Relaxed structures from a DFT study of O at the Σ5 (310)[001] symmetric tilt grain boundary in fcc Cu

They can include metastable forms and reference structures, such as a clean host or a free molecule. Learned potentials proposed many of the starting structures, and made any amorphous part.

A periodic cell (Cu160O), relaxed in r2SCAN with the first 24 atoms held:
161
Lattice="7.1513 5.6536 0 -7.1513 5.6536 0 0 0 23.2678" pbc="T T T"
Cu 0.894 0.896 0
Cu -4.469 4.713 0
Cu -0.894 4.713 0
Cu 2.682 4.714 0
Cu -2.682 6.549 0
Cu 0.894 6.549 0
Cu 4.47 6.549 0
Cu -0.894 10.367 0
Cu -2.681 3.13 1.147
Cu 0.894 3.131 1.147
Cu -2.682 8.784 1.147
Cu 0.894 8.784 1.147
Cu -0.894 1.404 1.563
Cu -4.469 7.059 1.563
Cu -0.894 7.058 1.563
Cu 2.682 7.058 1.563
Cu -0.894 1.404 21.704
Cu -4.469 7.059 21.704
Cu -0.894 7.058 21.704
Cu 2.682 7.058 21.704
Cu -2.681 3.13 22.12
Cu 0.894 3.131 22.12
Cu -2.682 8.784 22.12
Cu 0.894 8.784 22.12
Cu -6.256 5.354 2.091
Cu -2.683 5.355 2.092
Cu 0.894 5.355 2.091
Cu 4.47 5.355 2.092
Cu -4.469 3.693 2.7
Cu -0.894 3.695 2.696
Cu 2.682 3.693 2.697
Cu -0.893 9.347 2.697
Cu 0.894 1.95 3.28
Cu -2.68 7.604 3.281
Cu 0.895 7.604 3.28
Cu 4.469 7.604 3.28
Cu -4.468 5.928 3.818
Cu -0.892 5.926 3.814
Cu 2.684 5.924 3.819
Cu 6.259 5.926 3.816
Cu -2.68 4.234 4.377
Cu 0.896 4.233 4.373
Cu 4.471 4.233 4.375
Cu 0.894 9.888 4.377
Cu -0.892 2.533 4.955
Cu 2.686 2.534 4.956
Cu -0.89 8.186 4.955
Cu 2.684 8.187 4.957
Cu 0.893 0.832 5.52
Cu -2.676 6.486 5.52
Cu 0.896 6.485 5.517
Cu 4.471 6.485 5.516
Cu -4.467 4.799 6.073
Cu -0.886 4.797 6.069
Cu 2.685 4.792 6.079
Cu -0.895 10.45 6.071
Cu -2.679 3.098 6.637
Cu 0.896 3.095 6.633
Cu -2.677 8.748 6.636
Cu 0.895 8.752 6.637
Cu -0.896 1.398 7.216
Cu 2.686 7.048 7.209
Cu -4.466 7.058 7.21
Cu -0.884 7.051 7.217
Cu -6.268 5.357 7.77
Cu -2.664 5.357 7.768
Cu 0.902 5.356 7.773
Cu 4.471 5.355 7.774
Cu -4.465 3.67 8.315
Cu -0.883 3.681 8.312
Cu 2.687 3.672 8.324
Cu -0.896 9.333 8.315
Cu 0.889 1.939 8.9
Cu -2.667 7.591 8.904
Cu 0.911 7.591 8.89
Cu 4.463 7.592 8.89
Cu -4.465 5.904 9.42
Cu -0.86 5.927 9.508
Cu 2.689 5.937 9.498
Cu 6.236 5.927 9.509
Cu -2.671 4.227 10.026
Cu 0.913 4.239 10.042
Cu 4.46 4.237 10.043
Cu 0.895 9.883 10.028
Cu -0.918 2.52 10.458
Cu 2.684 2.56 10.464
Cu 2.685 8.146 10.478
Cu -0.855 8.174 10.46
Cu 0.683 0.861 11.428
Cu -2.462 6.515 11.414
Cu -4.463 4.66 11.619
Cu -0.857 4.699 11.627
Cu 2.685 4.827 11.63
Cu 4.516 6.598 11.64
Cu -0.923 10.354 11.626
Cu 0.853 6.601 11.662
O -4.459 6.705 11.833
Cu -0.84 2.518 12.781
Cu 2.687 8.144 12.779
Cu -0.943 8.174 12.782
Cu 2.679 2.685 12.888
Cu -2.665 4.211 13.206
Cu 0.89 4.316 13.243
Cu 4.479 4.311 13.24
Cu 0.886 9.863 13.203
Cu -0.939 5.955 13.732
Cu 6.307 5.952 13.731
Cu -4.47 5.939 13.818
Cu 2.686 5.954 13.767
Cu 0.877 7.593 14.332
Cu 4.495 7.594 14.333
Cu 0.896 1.998 14.418
Cu -2.68 7.654 14.418
Cu -4.467 3.686 14.919
Cu -0.896 3.704 14.936
Cu -0.887 9.355 14.937
Cu 2.684 3.745 15.001
Cu -6.254 5.371 15.478
Cu -2.682 5.374 15.476
Cu 0.878 5.393 15.5
Cu 4.492 5.392 15.498
Cu -0.888 1.417 16.045
Cu -0.896 7.07 16.045
Cu 2.685 7.069 16.03
Cu -4.469 7.077 16.06
Cu -2.682 3.107 16.61
Cu 0.889 3.132 16.65
Cu 0.898 8.759 16.61
Cu -2.674 8.785 16.651
Cu -4.468 4.805 17.183
Cu -0.903 4.813 17.192
Cu 2.683 4.832 17.21
Cu -0.882 10.466 17.192
Cu 0.897 0.847 17.742
Cu -2.682 6.5 17.741
Cu 0.891 6.503 17.748
Cu 4.478 6.503 17.748
Cu -0.896 2.545 18.311
Cu 2.682 2.553 18.312
Cu -0.889 8.199 18.31
Cu 2.684 8.195 18.3
Cu -2.684 4.242 18.882
Cu 4.475 4.249 18.9
Cu 0.891 4.25 18.9
Cu 0.898 9.895 18.882
Cu -4.469 5.936 19.442
Cu -0.899 5.936 19.45
Cu 2.683 5.938 19.454
Cu 6.263 5.935 19.451
Cu 0.895 1.958 19.985
Cu -2.681 7.612 19.985
Cu 0.896 7.611 19.985
Cu 4.47 7.612 19.986
Cu -4.469 3.697 20.566
Cu -0.897 3.698 20.57
Cu 2.682 3.701 20.573
Cu -0.891 9.352 20.57
Cu -6.252 5.357 21.172
Cu -2.684 5.357 21.172
Cu 0.893 5.359 21.176
Cu 4.474 5.359 21.177

A periodic cell (Cu160O), relaxed in r2SCAN with the first 24 atoms held:
161
Lattice="7.1513 5.6536 0 -7.1513 5.6536 0 0 0 23.2678" pbc="T T T"
Cu 0.894 0.896 0
Cu -4.469 4.713 0
Cu -0.894 4.713 0
Cu 2.682 4.714 0
Cu -2.682 6.549 0
Cu 0.894 6.549 0
Cu 4.47 6.549 0
Cu -0.894 10.367 0
Cu -2.681 3.13 1.147
Cu 0.894 3.131 1.147
Cu -2.682 8.784 1.147
Cu 0.894 8.784 1.147
Cu -0.894 1.404 1.563
Cu -4.469 7.059 1.563
Cu -0.894 7.058 1.563
Cu 2.682 7.058 1.563
Cu -0.894 1.404 21.704
Cu -4.469 7.059 21.704
Cu -0.894 7.058 21.704
Cu 2.682 7.058 21.704
Cu -2.681 3.13 22.12
Cu 0.894 3.131 22.12
Cu -2.682 8.784 22.12
Cu 0.894 8.784 22.12
Cu -6.257 5.357 2.097
Cu -2.683 5.357 2.095
Cu 0.894 5.359 2.096
Cu 4.471 5.357 2.095
Cu -4.469 3.696 2.7
Cu -0.895 3.699 2.699
Cu 2.683 3.699 2.7
Cu -0.893 9.349 2.7
Cu 0.894 1.957 3.287
Cu -2.684 7.609 3.283
Cu 0.894 7.607 3.286
Cu 4.472 7.608 3.284
Cu -4.471 5.931 3.824
Cu -0.897 5.935 3.822
Cu 2.686 5.934 3.824
Cu 6.259 5.931 3.823
Cu -2.684 4.241 4.382
Cu 0.895 4.246 4.375
Cu 4.474 4.24 4.381
Cu 0.894 9.89 4.385
Cu -0.894 2.543 4.96
Cu 2.686 2.544 4.961
Cu -0.894 8.194 4.962
Cu 2.684 8.193 4.962
Cu 0.894 0.839 5.53
Cu -2.685 6.496 5.527
Cu 0.895 6.497 5.533
Cu 4.476 6.496 5.528
Cu -4.474 4.8 6.085
Cu -0.896 4.812 6.074
Cu 2.688 4.812 6.077
Cu -0.887 10.455 6.086
Cu -2.682 3.109 6.647
Cu 0.895 3.119 6.624
Cu -2.681 8.763 6.649
Cu 0.895 8.756 6.652
Cu -0.891 1.405 7.222
Cu -4.469 7.059 7.221
Cu -0.901 7.067 7.228
Cu 2.694 7.066 7.229
Cu -6.256 5.358 7.803
Cu -2.693 5.37 7.779
Cu 0.896 5.377 7.783
Cu 4.483 5.368 7.782
Cu -4.471 3.684 8.338
Cu -0.882 3.699 8.313
Cu 2.672 3.698 8.317
Cu -0.887 9.336 8.341
Cu 0.895 1.963 8.847
Cu -2.705 7.606 8.919
Cu 0.897 7.609 8.925
Cu 4.497 7.604 8.917
Cu -4.481 5.939 9.531
Cu -0.904 5.948 9.483
Cu 2.696 5.947 9.483
Cu 6.275 5.938 9.532
Cu -2.671 4.244 10.028
Cu 4.464 4.243 10.033
Cu 0.894 4.331 10.063
Cu 0.897 9.87 10.093
Cu -0.903 2.552 10.46
Cu 2.686 2.552 10.464
Cu -0.915 8.145 10.484
Cu 2.71 8.143 10.48
O 0.885 2.716 11.642
Cu -4.416 4.696 11.63
Cu -0.967 4.89 11.63
Cu 2.756 4.889 11.632
Cu -6.247 6.358 11.611
Cu -2.755 6.634 11.646
Cu 0.896 6.627 11.633
Cu 4.543 6.633 11.628
Cu -0.938 10.356 11.632
Cu -0.894 2.553 12.806
Cu 2.695 2.557 12.808
Cu 2.706 8.145 12.784
Cu -0.913 8.15 12.787
Cu -2.671 4.244 13.234
Cu 4.467 4.247 13.234
Cu 0.897 4.33 13.199
Cu 0.899 9.874 13.168
Cu -4.483 5.941 13.73
Cu 6.276 5.939 13.734
Cu -0.904 5.95 13.782
Cu 2.695 5.947 13.782
Cu -2.703 7.608 14.347
Cu 0.897 7.611 14.342
Cu 4.498 7.605 14.344
Cu 0.899 1.968 14.424
Cu -4.471 3.686 14.925
Cu -0.886 9.339 14.927
Cu -0.88 3.7 14.952
Cu 2.674 3.701 14.954
Cu -6.253 5.36 15.462
Cu -2.69 5.37 15.483
Cu 0.895 5.38 15.483
Cu 4.485 5.37 15.485
Cu -0.891 1.406 16.043
Cu -4.467 7.06 16.043
Cu -0.9 7.069 16.038
Cu 2.693 7.069 16.037
Cu -2.681 3.11 16.618
Cu 0.896 3.12 16.643
Cu -2.678 8.764 16.619
Cu 0.896 8.758 16.614
Cu -4.473 4.803 17.181
Cu -0.897 4.813 17.19
Cu 2.687 4.814 17.192
Cu -0.887 10.457 17.181
Cu 0.896 0.84 17.735
Cu -2.684 6.496 17.736
Cu 0.896 6.499 17.733
Cu 4.476 6.497 17.738
Cu -0.895 2.544 18.305
Cu 2.685 2.543 18.306
Cu -0.893 8.195 18.305
Cu 2.684 8.195 18.305
Cu -2.684 4.242 18.886
Cu 0.895 4.246 18.89
Cu 4.474 4.242 18.886
Cu 0.896 9.892 18.883
Cu -4.47 5.932 19.444
Cu -0.895 5.934 19.444
Cu 2.685 5.935 19.444
Cu 6.26 5.931 19.444
Cu 0.895 1.957 19.98
Cu -2.683 7.609 19.982
Cu 0.895 7.608 19.981
Cu 4.472 7.609 19.982
Cu -4.47 3.697 20.569
Cu -0.895 3.697 20.567
Cu 2.682 3.698 20.567
Cu -0.893 9.349 20.568
Cu -6.256 5.358 21.171
Cu -2.681 5.358 21.172
Cu 0.895 5.359 21.17
Cu 4.47 5.358 21.171

A periodic cell (Cu160O), relaxed in r2SCAN with the first 24 atoms held:
161
Lattice="7.1513 5.6536 0 -7.1513 5.6536 0 0 0 23.2678" pbc="T T T"
Cu 0.894 0.896 0
Cu -4.469 4.713 0
Cu -0.894 4.713 0
Cu 2.682 4.714 0
Cu -2.682 6.549 0
Cu 0.894 6.549 0
Cu 4.47 6.549 0
Cu -0.894 10.367 0
Cu -2.681 3.13 1.147
Cu 0.894 3.131 1.147
Cu -2.682 8.784 1.147
Cu 0.894 8.784 1.147
Cu -0.894 1.404 1.563
Cu -4.469 7.059 1.563
Cu -0.894 7.058 1.563
Cu 2.682 7.058 1.563
Cu -0.894 1.404 21.704
Cu -4.469 7.059 21.704
Cu -0.894 7.058 21.704
Cu 2.682 7.058 21.704
Cu -2.681 3.13 22.12
Cu 0.894 3.131 22.12
Cu -2.682 8.784 22.12
Cu 0.894 8.784 22.12
Cu -6.256 5.356 2.093
Cu -2.683 5.356 2.092
Cu 0.892 5.358 2.093
Cu 4.471 5.357 2.092
Cu -4.469 3.698 2.69
Cu -0.893 3.698 2.699
Cu 2.682 3.7 2.697
Cu -0.894 9.351 2.694
Cu 0.898 1.954 3.282
Cu -2.685 7.609 3.282
Cu 0.892 7.607 3.275
Cu 4.475 7.609 3.278
Cu -4.47 5.926 3.823
Cu -0.902 5.932 3.815
Cu 2.686 5.936 3.814
Cu 6.266 5.931 3.815
Cu -2.687 4.235 4.379
Cu 0.896 4.244 4.373
Cu 4.474 4.244 4.372
Cu 0.897 9.886 4.377
Cu -0.893 8.194 4.95
Cu 2.685 8.199 4.943
Cu -0.885 2.541 4.953
Cu 2.683 2.543 4.957
Cu 0.9 0.832 5.525
Cu -2.69 6.488 5.526
Cu 0.884 6.498 5.508
Cu 4.485 6.5 5.51
Cu -4.474 4.785 6.091
Cu -0.902 4.806 6.062
Cu 2.686 4.819 6.065
Cu -0.878 10.456 6.072
Cu -2.668 3.102 6.646
Cu 0.898 3.11 6.625
Cu -2.679 8.764 6.619
Cu 0.886 8.752 6.652
Cu -0.866 1.407 7.22
Cu -4.474 7.043 7.211
Cu -0.909 7.064 7.212
Cu 2.683 7.091 7.167
Cu 0.873 5.382 7.745
Cu 4.505 5.38 7.745
Cu -6.249 5.349 7.805
Cu -2.691 5.349 7.785
Cu -0.869 3.707 8.319
Cu 2.691 3.684 8.287
Cu -0.903 9.352 8.33
Cu -4.468 3.656 8.357
Cu 0.925 1.957 8.884
Cu -2.706 7.606 8.861
Cu 0.852 7.602 8.933
Cu 4.52 7.608 8.901
Cu 2.695 5.968 9.306
Cu -4.464 5.901 9.529
Cu -0.93 5.958 9.516
Cu 6.306 5.96 9.539
Cu 0.914 4.347 9.998
Cu 4.432 4.337 10.021
Cu -2.671 4.201 10.056
Cu 0.887 9.843 10.091
Cu 2.738 2.452 10.449
Cu -0.803 2.575 10.464
Cu 2.702 8.062 10.485
Cu -1.027 8.205 10.471
Cu 0.864 0.804 11.627
O 1.908 3.792 11.631
Cu -4.454 4.672 11.63
Cu -0.916 4.789 11.63
Cu 2.783 5.53 11.636
Cu 0.678 6.817 11.628
Cu 4.755 6.783 11.63
Cu -0.948 10.383 11.633
Cu -2.702 6.543 11.651
Cu 2.738 2.451 12.818
Cu -0.803 2.574 12.801
Cu 2.7 8.061 12.783
Cu -1.022 8.209 12.798
Cu -2.67 4.201 13.205
Cu 4.433 4.338 13.246
Cu 0.888 9.845 13.174
Cu 0.917 4.347 13.261
Cu -4.465 5.9 13.735
Cu -0.929 5.958 13.748
Cu 6.307 5.96 13.728
Cu 2.695 5.968 13.965
Cu 0.853 7.606 14.338
Cu 0.926 1.957 14.384
Cu -2.706 7.607 14.4
Cu 4.52 7.609 14.364
Cu -4.468 3.657 14.909
Cu -0.869 3.705 14.946
Cu -0.903 9.352 14.939
Cu 2.69 3.685 14.98
Cu -6.248 5.348 15.46
Cu -2.688 5.35 15.479
Cu 0.871 5.384 15.518
Cu 4.505 5.379 15.522
Cu -0.868 1.407 16.047
Cu -4.473 7.044 16.054
Cu -0.91 7.064 16.053
Cu 2.68 7.094 16.101
Cu -2.668 3.103 16.621
Cu 0.899 3.109 16.64
Cu -2.679 8.764 16.646
Cu 0.887 8.754 16.616
Cu -4.473 4.789 17.176
Cu -0.902 4.805 17.203
Cu 2.683 4.819 17.201
Cu -0.878 10.457 17.196
Cu 0.902 0.833 17.741
Cu -2.688 6.489 17.741
Cu 0.884 6.499 17.757
Cu 4.484 6.5 17.756
Cu -0.887 2.541 18.314
Cu 2.683 2.542 18.31
Cu -0.894 8.195 18.317
Cu 2.684 8.201 18.325
Cu -2.685 4.237 18.889
Cu 0.895 4.244 18.892
Cu 4.473 4.244 18.895
Cu 0.898 9.889 18.89
Cu -4.469 5.928 19.445
Cu -0.902 5.93 19.452
Cu 2.683 5.936 19.45
Cu 6.265 5.931 19.451
Cu 0.899 1.954 19.984
Cu -2.685 7.608 19.984
Cu 0.893 7.608 19.991
Cu 4.474 7.609 19.989
Cu -4.47 3.699 20.578
Cu -0.895 3.697 20.57
Cu 2.681 3.699 20.57
Cu -0.894 9.352 20.575
Cu -6.255 5.357 21.174
Cu -2.683 5.357 21.175
Cu 0.892 5.357 21.173
Cu 4.47 5.358 21.174

A periodic cell (Cu160O), relaxed in r2SCAN with the first 24 atoms held:
161
Lattice="7.1513 5.6536 0 -7.1513 5.6536 0 0 0 23.2678" pbc="T T T"
Cu 0.894 0.896 0
Cu -4.469 4.713 0
Cu -0.894 4.713 0
Cu 2.682 4.714 0
Cu -2.682 6.549 0
Cu 0.894 6.549 0
Cu 4.47 6.549 0
Cu -0.894 10.367 0
Cu -2.681 3.13 1.147
Cu 0.894 3.131 1.147
Cu -2.682 8.784 1.147
Cu 0.894 8.784 1.147
Cu -0.894 1.404 1.563
Cu -4.469 7.059 1.563
Cu -0.894 7.058 1.563
Cu 2.682 7.058 1.563
Cu -0.894 1.404 21.704
Cu -4.469 7.059 21.704
Cu -0.894 7.058 21.704
Cu 2.682 7.058 21.704
Cu -2.681 3.13 22.12
Cu 0.894 3.131 22.12
Cu -2.682 8.784 22.12
Cu 0.894 8.784 22.12
Cu -6.257 5.357 2.095
Cu -2.683 5.357 2.093
Cu 0.894 5.358 2.094
Cu 4.472 5.357 2.094
Cu -4.469 3.698 2.698
Cu -0.895 3.697 2.694
Cu 2.684 3.697 2.694
Cu -0.892 9.351 2.697
Cu 0.894 1.955 3.285
Cu -2.68 7.607 3.281
Cu 0.894 7.608 3.284
Cu 4.47 7.606 3.282
Cu -4.468 5.932 3.823
Cu -0.894 5.93 3.818
Cu 2.684 5.929 3.819
Cu 6.258 5.933 3.822
Cu -2.681 4.24 4.377
Cu 0.896 4.235 4.373
Cu 4.472 4.24 4.377
Cu 0.894 9.893 4.382
Cu -0.896 2.542 4.956
Cu 2.687 2.542 4.955
Cu -0.891 8.193 4.955
Cu 2.682 8.192 4.955
Cu 0.895 0.84 5.524
Cu -2.677 6.495 5.524
Cu 0.894 6.489 5.523
Cu 4.468 6.494 5.525
Cu -4.47 4.805 6.076
Cu -0.888 4.805 6.071
Cu 2.68 4.805 6.072
Cu -0.889 10.458 6.077
Cu -2.688 3.109 6.635
Cu 0.895 3.107 6.635
Cu -2.673 8.763 6.637
Cu 0.896 8.757 6.639
Cu -0.897 1.409 7.219
Cu -4.461 7.064 7.217
Cu -0.875 7.06 7.221
Cu 2.669 7.059 7.22
Cu -6.254 5.366 7.789
Cu -2.672 5.37 7.769
Cu 0.896 5.359 7.796
Cu 4.465 5.368 7.77
Cu -4.479 3.688 8.325
Cu -0.901 3.701 8.316
Cu 2.695 3.699 8.317
Cu -0.877 9.341 8.326
Cu 0.897 1.953 8.845
Cu -2.65 7.608 8.884
Cu 0.899 7.609 8.927
Cu 4.443 7.606 8.882
Cu -4.428 5.926 9.491
Cu -0.886 5.947 9.518
Cu 2.681 5.945 9.516
Cu 6.223 5.924 9.49
Cu -2.689 4.262 10.042
Cu 4.484 4.262 10.044
Cu 0.896 4.308 10.089
Cu 0.898 9.903 10.068
Cu -1.034 2.536 10.473
Cu 2.824 2.538 10.473
Cu -0.903 8.172 10.489
Cu 2.699 8.17 10.486
O 0.895 2.312 10.819
Cu -4.449 4.74 11.632
Cu -0.924 4.802 11.649
Cu 0.896 6.597 11.627
Cu -0.905 10.398 11.633
Cu 2.72 4.802 11.65
Cu -2.685 6.6 11.671
Cu 4.479 6.598 11.665
Cu 0.899 0.775 12.027
Cu -0.917 2.546 12.815
Cu 2.718 2.55 12.818
Cu -0.889 8.163 12.791
Cu 2.684 8.16 12.79
Cu -2.681 4.245 13.225
Cu 4.479 4.246 13.227
Cu 0.899 4.294 13.225
Cu 0.899 9.878 13.215
Cu -4.447 5.941 13.765
Cu -0.895 5.947 13.767
Cu 2.692 5.945 13.767
Cu 6.242 5.94 13.768
Cu 0.899 1.973 14.376
Cu -2.672 7.607 14.367
Cu 0.898 7.607 14.357
Cu 4.469 7.606 14.364
Cu -4.466 3.685 14.943
Cu -0.889 9.338 14.945
Cu -0.884 3.698 14.95
Cu 2.679 3.699 14.953
Cu -6.253 5.372 15.478
Cu -2.679 5.368 15.489
Cu 0.897 5.378 15.495
Cu 4.475 5.367 15.491
Cu -0.891 1.409 16.049
Cu -4.465 7.063 16.049
Cu -0.89 7.059 16.049
Cu 2.685 7.059 16.048
Cu -2.679 3.106 16.625
Cu 0.897 3.111 16.635
Cu -2.678 8.76 16.625
Cu 0.898 8.764 16.621
Cu -4.468 4.807 17.188
Cu -0.892 4.805 17.194
Cu 2.685 4.806 17.196
Cu -0.89 10.461 17.187
Cu 0.897 0.841 17.738
Cu -2.679 6.495 17.743
Cu 0.897 6.498 17.746
Cu 4.472 6.495 17.745
Cu -0.894 2.541 18.311
Cu 2.685 2.541 18.311
Cu -0.891 8.196 18.306
Cu 2.683 8.195 18.307
Cu -2.683 4.24 18.888
Cu 0.895 4.244 18.892
Cu 4.474 4.241 18.888
Cu 0.896 9.895 18.887
Cu -4.47 5.932 19.448
Cu -0.893 5.933 19.448
Cu 2.684 5.933 19.448
Cu 6.26 5.931 19.447
Cu 0.895 1.956 19.982
Cu -2.681 7.61 19.984
Cu 0.895 7.61 19.985
Cu 4.47 7.609 19.985
Cu -4.47 3.696 20.569
Cu -0.894 3.698 20.569
Cu 2.683 3.698 20.569
Cu -0.893 9.349 20.569
Cu -6.256 5.358 21.173
Cu -2.681 5.357 21.172
Cu 0.896 5.358 21.173
Cu 4.472 5.358 21.172

A periodic cell (Cu159O), relaxed in r2SCAN with the first 24 atoms held:
160
Lattice="7.1513 5.6536 0 -7.1513 5.6536 0 0 0 23.2678" pbc="T T T"
Cu 0.894 0.896 0
Cu -4.469 4.713 0
Cu -0.894 4.713 0
Cu 2.682 4.714 0
Cu -2.682 6.549 0
Cu 0.894 6.549 0
Cu 4.47 6.549 0
Cu -0.894 10.367 0
Cu -2.681 3.13 1.147
Cu 0.894 3.131 1.147
Cu -2.682 8.784 1.147
Cu 0.894 8.784 1.147
Cu -0.894 1.404 1.563
Cu -4.469 7.059 1.563
Cu -0.894 7.058 1.563
Cu 2.682 7.058 1.563
Cu -0.894 1.404 21.704
Cu -4.469 7.059 21.704
Cu -0.894 7.058 21.704
Cu 2.682 7.058 21.704
Cu -2.681 3.13 22.12
Cu 0.894 3.131 22.12
Cu -2.682 8.784 22.12
Cu 0.894 8.784 22.12
Cu -6.26 5.36 2.108
Cu -2.683 5.36 2.104
Cu 0.894 5.361 2.103
Cu 4.467 5.361 2.105
Cu -4.47 3.7 2.712
Cu -0.894 3.701 2.708
Cu 2.682 3.702 2.712
Cu -0.894 9.357 2.708
Cu 0.893 1.964 3.296
Cu -2.682 7.618 3.296
Cu 0.894 7.619 3.297
Cu 4.466 7.618 3.298
Cu -4.472 5.944 3.836
Cu -0.894 5.943 3.836
Cu 2.679 5.946 3.838
Cu 6.253 5.946 3.839
Cu -2.685 4.255 4.399
Cu 0.893 4.254 4.399
Cu 4.468 4.257 4.401
Cu 0.897 9.906 4.407
Cu -0.895 2.563 4.978
Cu 2.682 2.56 4.983
Cu -0.893 8.214 4.979
Cu 2.677 8.21 4.991
Cu -2.682 6.512 5.547
Cu 0.893 0.865 5.55
Cu 0.89 6.512 5.551
Cu 4.458 6.521 5.561
Cu -4.469 4.83 6.112
Cu -0.891 4.829 6.106
Cu 2.676 4.835 6.108
Cu -0.89 10.489 6.101
Cu -2.687 3.142 6.673
Cu 0.895 3.143 6.676
Cu -2.682 8.786 6.666
Cu 0.883 8.777 6.689
Cu -0.891 1.456 7.243
Cu -4.472 7.085 7.253
Cu -0.897 7.088 7.256
Cu 2.654 7.094 7.285
Cu -6.258 5.39 7.816
Cu -2.672 5.407 7.827
Cu 0.884 5.415 7.844
Cu 4.468 5.394 7.81
Cu -4.483 3.723 8.367
Cu 2.686 3.729 8.362
Cu -0.888 3.752 8.376
Cu -0.908 9.376 8.364
Cu 0.901 1.98 8.932
Cu 4.474 7.639 8.913
Cu -2.676 7.669 8.919
Cu 0.854 7.691 8.991
Cu -4.452 5.968 9.549
Cu 6.252 5.968 9.493
Cu -0.958 6.03 9.618
Cu 2.702 5.96 9.559
Cu 0.899 4.247 10.094
Cu -2.674 4.275 10.078
Cu 4.521 4.251 10.084
Cu 0.86 9.956 10.096
Cu -0.897 2.508 10.489
Cu 2.715 2.526 10.485
Cu 2.735 8.193 10.493
O -0.168 7.489 10.707
Cu 0.946 0.966 11.613
Cu -4.488 4.718 11.635
Cu 2.739 4.694 11.634
Cu 4.411 6.626 11.642
Cu -0.901 10.588 11.638
Cu -0.899 4.691 11.654
Cu -2.807 6.495 11.725
Cu 1.068 6.456 11.815
Cu -0.906 8.188 12.394
Cu -0.888 2.484 12.789
Cu 2.69 2.501 12.786
Cu 2.712 8.189 12.804
Cu -2.676 4.247 13.213
Cu 0.913 4.228 13.195
Cu 4.52 4.215 13.172
Cu 0.872 9.907 13.168
Cu -4.474 5.932 13.742
Cu 2.713 5.933 13.722
Cu -0.884 5.962 13.707
Cu 6.256 5.944 13.791
Cu -2.615 7.595 14.247
Cu 0.904 1.953 14.349
Cu 0.863 7.609 14.268
Cu 4.483 7.611 14.362
Cu -0.881 9.291 14.827
Cu -4.479 3.694 14.928
Cu -0.882 3.7 14.918
Cu 2.707 3.684 14.915
Cu 0.904 5.375 15.446
Cu -6.261 5.36 15.458
Cu -2.672 5.375 15.459
Cu 4.478 5.358 15.456
Cu -0.884 1.416 16.04
Cu -0.884 7.05 16.013
Cu -4.446 7.062 16.005
Cu 2.675 7.061 16.005
Cu -2.68 3.114 16.604
Cu 0.908 3.114 16.599
Cu -2.66 8.743 16.573
Cu 0.885 8.748 16.581
Cu -0.892 10.444 17.138
Cu -4.473 4.808 17.169
Cu -0.886 4.806 17.17
Cu 2.693 4.804 17.16
Cu 0.903 0.843 17.717
Cu -2.676 6.49 17.723
Cu 0.901 6.488 17.721
Cu 4.473 6.497 17.716
Cu -0.888 2.544 18.293
Cu 2.693 2.538 18.282
Cu -0.889 8.187 18.285
Cu 2.679 8.192 18.283
Cu -2.682 4.238 18.872
Cu 0.902 4.239 18.872
Cu 4.476 4.235 18.857
Cu 0.892 9.891 18.861
Cu -4.468 5.931 19.434
Cu -0.89 5.929 19.437
Cu 2.687 5.93 19.431
Cu 6.26 5.929 19.421
Cu 0.897 1.955 19.972
Cu -2.68 7.607 19.972
Cu 0.896 7.608 19.972
Cu 4.471 7.608 19.973
Cu -4.471 3.693 20.556
Cu -0.893 3.693 20.559
Cu 2.685 3.692 20.555
Cu -0.894 9.345 20.554
Cu -6.258 5.357 21.16
Cu -2.681 5.356 21.165
Cu 0.898 5.357 21.164
Cu 4.475 5.356 21.159
